Relaxed structures from a DFT study of WH2 adsorbed on W(110)

They can include metastable forms and reference structures, such as a clean host or a free molecule. Learned potentials proposed many of the starting structures, and made any amorphous part.

A slab (H2W65), relaxed in rev-vdW-DF2 with the first 32 atoms held:
67
Lattice="10.9878 0 0 -3.6626 10.3594 0 0 0 22.5" pbc="T T F"
W 0 0 6
W 2.747 0 6
W 5.494 0 6
W 8.241 0 6
W -0.916 2.59 6
W 1.831 2.59 6
W 4.578 2.59 6
W 7.325 2.59 6
W -1.831 5.18 6
W 0.916 5.18 6
W 3.663 5.18 6
W 6.41 5.18 6
W -2.747 7.769 6
W 0 7.769 6
W 2.747 7.769 6
W 5.494 7.769 6
W 0.916 1.295 8.243
W 3.663 1.295 8.243
W 6.41 1.295 8.243
W 9.156 1.295 8.243
W 0 3.885 8.243
W 2.747 3.885 8.243
W 5.494 3.885 8.243
W 8.241 3.885 8.243
W -0.916 6.475 8.243
W 1.831 6.475 8.243
W 4.578 6.475 8.243
W 7.325 6.475 8.243
W -1.831 9.064 8.243
W 0.916 9.064 8.243
W 3.663 9.064 8.243
W 6.41 9.064 8.243
W 0 0 10.478
W 2.745 0.009 10.492
W 5.494 0 10.492
W -0.906 2.591 10.492
W 1.852 2.619 10.454
W 4.589 2.586 10.493
W 7.343 2.577 10.5
W -1.831 5.18 10.492
W 0.908 5.189 10.493
W 3.663 5.18 10.497
W 6.417 5.171 10.493
W 5.474 7.741 10.454
W -0.018 7.782 10.5
W 2.736 7.774 10.493
W 8.231 7.768 10.492
W 4.581 10.35 10.492
W 2.748 3.886 12.633
W 4.578 6.473 12.633
W 0.941 1.33 12.652
W 3.686 1.295 12.656
W 6.427 1.293 12.664
W -0.007 3.907 12.656
W 5.499 3.881 12.661
W 8.248 3.869 12.664
W -0.923 6.49 12.664
W 1.827 6.478 12.661
W 7.333 6.452 12.657
W 6.385 9.029 12.652
W 0.899 9.066 12.664
W 3.64 9.064 12.656
W 9.158 1.294 12.807
W -1.832 9.065 12.808
W 0 0.001 14.527
H 9.449 1.089 14.662
H -2.124 9.272 14.662

A slab (H2W65), relaxed in rev-vdW-DF2 with the first 32 atoms held:
67
Lattice="10.9878 0 0 -3.6626 10.3594 0 0 0 22.5" pbc="T T F"
W 0 0 6
W 2.747 0 6
W 5.494 0 6
W 8.241 0 6
W -0.916 2.59 6
W 1.831 2.59 6
W 4.578 2.59 6
W 7.325 2.59 6
W -1.831 5.18 6
W 0.916 5.18 6
W 3.663 5.18 6
W 6.41 5.18 6
W -2.747 7.769 6
W 0 7.769 6
W 2.747 7.769 6
W 5.494 7.769 6
W 0.916 1.295 8.243
W 3.663 1.295 8.243
W 6.41 1.295 8.243
W 9.156 1.295 8.243
W 0 3.885 8.243
W 2.747 3.885 8.243
W 5.494 3.885 8.243
W 8.241 3.885 8.243
W -0.916 6.475 8.243
W 1.831 6.475 8.243
W 4.578 6.475 8.243
W 7.325 6.475 8.243
W -1.831 9.064 8.243
W 0.916 9.064 8.243
W 3.663 9.064 8.243
W 6.41 9.064 8.243
W 2.728 0.012 10.5
W 5.482 0.004 10.493
W -0.916 2.589 10.478
W 1.829 2.599 10.492
W 4.577 2.59 10.492
W 7.327 2.58 10.492
W -1.822 5.18 10.492
W 0.935 5.208 10.454
W 3.673 5.176 10.492
W 6.427 5.167 10.5
W -2.748 7.769 10.492
W -0.008 7.778 10.493
W 2.746 7.769 10.497
W 5.501 7.76 10.492
W 4.557 10.33 10.453
W 7.315 10.358 10.492
W 1.831 6.475 12.633
W 3.661 9.062 12.633
W 3.643 1.296 12.664
W 6.385 1.294 12.656
W 9.129 1.257 12.652
W 0.025 3.919 12.653
W 2.769 3.884 12.656
W 5.51 3.883 12.663
W -0.924 6.496 12.656
W 4.583 6.471 12.661
W 7.331 6.459 12.664
W 6.417 9.042 12.657
W -1.84 9.08 12.664
W 0.909 9.067 12.661
W 0.914 1.295 12.806
W 8.241 3.883 12.807
W 10.068 2.587 14.526
H 0.62 1.503 14.659
H 8.534 3.679 14.663

A slab (H2W65), relaxed in rev-vdW-DF2 with the first 32 atoms held:
67
Lattice="10.9878 0 0 -3.6626 10.3594 0 0 0 22.5" pbc="T T F"
W 0 0 6
W 2.747 0 6
W 5.494 0 6
W 8.241 0 6
W -0.916 2.59 6
W 1.831 2.59 6
W 4.578 2.59 6
W 7.325 2.59 6
W -1.831 5.18 6
W 0.916 5.18 6
W 3.663 5.18 6
W 6.41 5.18 6
W -2.747 7.769 6
W 0 7.769 6
W 2.747 7.769 6
W 5.494 7.769 6
W 0.916 1.295 8.243
W 3.663 1.295 8.243
W 6.41 1.295 8.243
W 9.156 1.295 8.243
W 0 3.885 8.243
W 2.747 3.885 8.243
W 5.494 3.885 8.243
W 8.241 3.885 8.243
W -0.916 6.475 8.243
W 1.831 6.475 8.243
W 4.578 6.475 8.243
W 7.325 6.475 8.243
W -1.831 9.064 8.243
W 0.916 9.064 8.243
W 3.663 9.064 8.243
W 6.41 9.064 8.243
W 2.772 0.036 10.45
W -0.915 2.59 10.486
W 1.822 2.608 10.492
W 4.578 2.59 10.495
W 7.335 2.572 10.492
W 6.384 5.144 10.45
W 0.893 5.196 10.495
W 3.643 5.183 10.492
W 9.136 5.181 10.498
W -2.746 7.769 10.473
W -0.008 7.788 10.498
W 2.747 7.769 10.486
W 5.503 7.751 10.498
W 4.601 10.343 10.494
W -3.642 10.357 10.498
W 1.852 10.356 10.492
W 3.677 1.315 12.63
W 5.48 3.865 12.63
W 6.424 1.284 12.66
W 9.174 1.265 12.662
W 0.905 1.351 12.654
W 8.252 3.829 12.654
W -0.017 3.914 12.663
W 2.732 3.895 12.66
W 7.243 6.359 12.698
W -0.966 6.51 12.747
W 1.799 6.481 12.663
W 4.522 6.466 12.654
W 6.462 9.028 12.745
W 0.972 9.072 12.654
W 3.696 9.058 12.662
W -1.75 9.18 12.698
W -2.739 7.764 14.489
H 7.158 6.234 14.584
H -1.659 9.302 14.584
